Relaxed structures: Pna21 CdP2(100) on Fd-3m Si(110)

3 cells of CdP2(100) on 4 of Si(110), with [01-1] along [1-10]; the film is strained by +3.5% and −3.8% in the plane and +0.3% along its normal. The learned potential PET-MAD placed the film on the substrate, for up to three pairs of terminations. DFT then relaxed up to 6 Å on each side of the interface, with the rest of the substrate held and the rest of the film rigid, and the same atoms of each slab alone.

The interface (24 Cd, 8 H, 48 P and 96 Si atoms), relaxed in r2SCAN+rVV10:
176
Lattice="-7.6806 0 0 -3.8403 -10.862 0 0 0 56" pbc="T T F"
H -7.673 -8.639 7.028
H -3.832 -8.639 7.028
H -9.589 -6.282 7.028
H -5.749 -6.282 7.028
H -7.673 -3.208 7.028
H -3.832 -3.208 7.028
H -5.749 -0.851 7.028
H -1.909 -0.851 7.028
Si -9.593 -10.842 8.244
Si -5.753 -10.842 8.244
Si -7.672 -9.507 8.245
Si -3.832 -9.507 8.245
Si -5.753 -5.411 8.244
Si -1.913 -5.411 8.244
Si -7.672 -4.076 8.245
Si -3.832 -4.076 8.245
Si -7.675 -8.139 10.144
Si -3.834 -8.139 10.144
Si -9.594 -6.785 10.143
Si -5.754 -6.785 10.143
Si -7.675 -2.708 10.144
Si -3.835 -2.708 10.144
Si -5.754 -1.354 10.143
Si -1.913 -1.354 10.143
Si -9.598 -10.858 12.058
Si -5.758 -10.858 12.058
Si -7.677 -9.503 12.057
Si -3.836 -9.503 12.057
Si -9.598 -5.427 12.058
Si -5.758 -5.427 12.058
Si -7.677 -4.072 12.057
Si -3.836 -4.072 12.057
Si -7.681 -8.146 13.971
Si -3.84 -8.146 13.971
Si -9.601 -6.789 13.971
Si -5.76 -6.789 13.971
Si -7.681 -2.716 13.971
Si -3.84 -2.716 13.971
Si -5.76 -1.358 13.971
Si -1.92 -1.358 13.971
Si -7.681 -9.504 15.892
Si -3.84 -9.504 15.892
Si -5.76 -5.431 15.892
Si -1.92 -5.431 15.892
Si -7.681 -4.073 15.892
Si -3.84 -4.073 15.892
Si -5.76 0 15.892
Si -1.92 0 15.892
Si -7.681 -8.146 17.812
Si -3.84 -8.146 17.812
Si -9.601 -6.789 17.812
Si -5.76 -6.789 17.812
Si -7.681 -2.716 17.812
Si -3.84 -2.716 17.812
Si -5.76 -1.358 17.812
Si -1.92 -1.358 17.812
Si -7.681 -9.504 19.732
Si -3.84 -9.504 19.732
Si -5.76 -5.431 19.732
Si -1.92 -5.431 19.732
Si -7.681 -4.073 19.732
Si -3.84 -4.073 19.732
Si -5.76 0 19.732
Si -1.92 0 19.732
Si -7.681 -8.146 21.652
Si -3.84 -8.146 21.652
Si -9.601 -6.789 21.652
Si -5.76 -6.789 21.652
Si -7.681 -2.716 21.652
Si -3.84 -2.716 21.652
Si -5.76 -1.358 21.652
Si -1.92 -1.358 21.652
Si -7.681 -9.504 23.572
Si -3.84 -9.504 23.572
Si -5.76 -5.431 23.572
Si -1.92 -5.431 23.572
Si -7.681 -4.073 23.572
Si -3.84 -4.073 23.572
Si -5.76 0 23.572
Si -1.92 0 23.572
Si -9.634 -6.865 25.418
Si -3.847 -2.627 25.433
Si -7.683 -8.167 25.468
Si -5.758 -6.815 25.515
Si -7.663 -2.678 25.487
Si -5.768 -1.278 25.534
Si -3.871 -8.216 25.571
Si -1.904 -1.303 25.563
Si -1.998 -5.433 27.218
Si -7.7 -4.214 27.294
Si -3.845 -4.011 27.267
Si -7.673 -9.432 27.429
Si -5.682 -5.426 27.425
Si -9.604 -10.813 27.508
Si -5.793 -10.844 27.584
Si -3.857 -9.47 27.651
Si -7.773 -2.583 28.887
Si -7.588 -7.9 29.172
Si -9.51 -6.563 29.206
Si -4.001 -3.025 29.347
Si -5.773 -1.469 29.311
Si -2.173 -1.584 29.374
Si -5.67 -6.575 29.519
Si -3.67 -7.976 29.568
Cd -2.697 -4.823 30.858
P -6.659 -5.337 31.332
Cd -7.649 -8.989 31.36
Cd -6.857 -1.294 31.589
P -10.277 -8.617 31.652
P -1.816 -1.356 31.669
P -6.149 -3.566 32.572
P -6.489 -10.616 32.811
P -6.927 -6.955 32.789
P -2.839 -6.733 32.756
P -2.409 -3.162 32.767
P -10.606 -10.184 33.136
P -4.349 -3.118 33.803
P -8.685 -6.489 33.976
P -4.83 -9.948 34.11
Cd -4.839 -7.365 34.212
Cd -8.133 -3.97 34.26
Cd -4.571 -0.57 34.344
Cd -8.438 -7.627 36.231
Cd -4.598 -4.007 36.231
Cd -0.757 -0.386 36.231
P -8.447 -10.167 36.575
P -4.606 -6.546 36.575
P -8.447 -2.925 36.575
P -6.633 -10.538 37.696
P -2.792 -6.917 37.696
P -6.633 -3.297 37.696
P -10.263 -10.643 37.762
P -6.423 -7.023 37.762
P -2.583 -3.402 37.762
P -6.081 -8.802 38.93
P -2.24 -5.181 38.93
P -6.081 -1.561 38.93
Cd -3.48 -8.777 39.316
Cd -7.32 -5.156 39.316
Cd -3.48 -1.536 39.316
Cd -7.321 -8.781 41.149
Cd -3.481 -5.16 41.149
Cd -7.321 -1.539 41.149
P -9.92 -8.805 41.535
P -6.08 -5.185 41.535
P -2.24 -1.564 41.535
P -6.423 -10.646 42.702
P -2.583 -7.025 42.702
P -6.423 -3.404 42.702
P -10.474 -10.544 42.768
P -6.633 -6.923 42.768
P -2.793 -3.303 42.768
P -4.604 -10.167 43.887
P -8.444 -6.547 43.887
P -4.604 -2.926 43.887
Cd -4.596 -7.628 44.232
Cd -8.436 -4.007 44.232
Cd -4.596 -0.386 44.232
Cd -8.426 -7.638 46.159
Cd -4.586 -4.017 46.159
Cd -0.745 -0.397 46.159
P -8.422 -10.168 46.506
P -4.582 -6.547 46.506
P -8.422 -2.926 46.506
P -6.588 -10.491 47.637
P -2.748 -6.87 47.637
P -6.588 -3.249 47.637
P -10.223 -10.735 47.684
P -6.383 -7.115 47.684
P -2.542 -3.494 47.684
Cd -3.758 -8.872 48.804
Cd -7.599 -5.251 48.804
Cd -3.758 -1.63 48.804
P -6.289 -8.8 49.035
P -2.448 -5.18 49.035
P -6.289 -1.559 49.035

The strained slab of Pna21 CdP2(100) alone (24 Cd and 48 P atoms), relaxed in r2SCAN+rVV10:
72
Lattice="-7.6806 0 0 -3.8403 -10.862 0 0 0 30.72" pbc="T T F"
P -10.18 -8.706 6.527
P -6.34 -5.086 6.527
P -2.499 -1.465 6.527
Cd -7.653 -8.792 6.756
Cd -3.813 -5.171 6.756
Cd -7.653 -1.551 6.756
P -6.421 -10.64 7.888
P -10.464 -10.411 7.922
P -2.58 -7.02 7.888
P -6.623 -6.79 7.922
P -6.421 -3.399 7.888
P -2.783 -3.17 7.922
P -4.612 -10.114 9.074
P -8.452 -6.494 9.074
P -4.612 -2.873 9.074
Cd -4.616 -7.567 9.411
Cd -8.456 -3.946 9.411
Cd -4.616 -0.326 9.411
Cd -8.468 -7.565 11.36
Cd -4.628 -3.944 11.36
Cd -0.787 -0.323 11.36
P -8.476 -10.104 11.704
P -4.636 -6.484 11.704
P -8.476 -2.863 11.704
P -6.662 -10.475 12.825
P -2.822 -6.855 12.825
P -6.663 -3.234 12.825
P -10.293 -10.581 12.891
P -6.453 -6.96 12.891
P -2.613 -3.339 12.891
P -6.111 -8.739 14.059
P -2.27 -5.119 14.059
P -6.111 -1.498 14.059
Cd -3.51 -8.714 14.445
Cd -7.35 -5.094 14.445
Cd -3.51 -1.473 14.445
Cd -7.351 -8.718 16.278
Cd -3.51 -5.098 16.278
Cd -7.351 -1.477 16.278
P -9.95 -8.743 16.664
P -6.11 -5.122 16.664
P -2.27 -1.501 16.664
P -6.454 -10.583 17.831
P -2.613 -6.962 17.831
P -6.454 -3.342 17.831
P -10.504 -10.481 17.898
P -6.663 -6.861 17.898
P -2.823 -3.24 17.898
P -4.634 -10.105 19.016
P -8.474 -6.484 19.016
P -4.634 -2.863 19.016
Cd -4.626 -7.565 19.361
Cd -8.466 -3.945 19.361
Cd -4.626 -0.324 19.361
Cd -8.456 -7.575 21.288
Cd -4.616 -3.955 21.288
Cd -0.775 -0.334 21.288
P -8.452 -10.105 21.635
P -4.612 -6.484 21.635
P -8.452 -2.864 21.635
P -10.253 -10.673 22.813
P -6.618 -10.428 22.766
P -6.413 -7.052 22.813
P -2.778 -6.808 22.766
P -2.572 -3.431 22.813
P -6.618 -3.187 22.766
Cd -3.788 -8.809 23.933
Cd -7.629 -5.189 23.933
Cd -3.788 -1.568 23.933
P -6.319 -8.738 24.164
P -2.478 -5.117 24.164
P -6.319 -1.497 24.164
